Relaxed surfaces of Rb2Nb5O8 (P4/mmm)

Miller indices refer to the conventional cell with roughly a = 4.1 Å, c = 25.4 Å. A slab's termination, or an adsorbate's site, needn't be the most stable one. Unless it was free, the lattice is the bulk crystal's, which may come from another functional.

A (001) slab with Nb3RbO4 beyond the crystal's formula (Nb18O28Rb7), relaxed in r2SCAN:
53
Lattice="4.1267 0 0 0 4.1267 0 0 0 58.2956" pbc="T T F"
Rb 0 0 7.825
O 2.063 2.063 8.059
Nb 2.063 2.063 9.9
O 2.063 0 10.112
O 0 2.063 10.112
O 0 0 12.151
Nb 2.063 0 12.243
Nb 0 2.063 12.243
Nb 2.063 2.063 14.221
O 2.063 0 14.344
O 0 2.063 14.344
Rb 0 0 16.438
O 2.063 0 18.531
O 0 2.063 18.531
Nb 2.063 2.063 18.612
O 0 0 20.646
Nb 2.063 0 20.648
Nb 0 2.063 20.648
O 2.063 0 22.737
O 0 2.063 22.737
Nb 2.063 2.063 22.687
Rb 0 0 24.792
O 2.063 2.063 24.933
Nb 2.063 2.063 26.747
O 2.063 0 27.052
O 0 2.063 27.052
Rb 0 0 29.148
O 2.063 0 31.243
O 0 2.063 31.243
Nb 2.063 2.063 31.548
O 2.063 2.063 33.363
Rb 0 0 33.503
O 2.063 0 35.559
O 0 2.063 35.559
Nb 2.063 2.063 35.609
O 0 0 37.649
Nb 2.063 0 37.648
Nb 0 2.063 37.648
Nb 2.063 2.063 39.684
O 2.063 0 39.765
O 0 2.063 39.765
Rb 0 0 41.857
O 2.063 0 43.952
O 0 2.063 43.952
Nb 2.063 2.063 44.074
O 0 0 46.144
Nb 2.063 0 46.053
Nb 0 2.063 46.053
O 2.063 0 48.184
O 0 2.063 48.184
Nb 2.063 2.063 48.395
O 2.063 2.063 50.237
Rb 0 0 50.471
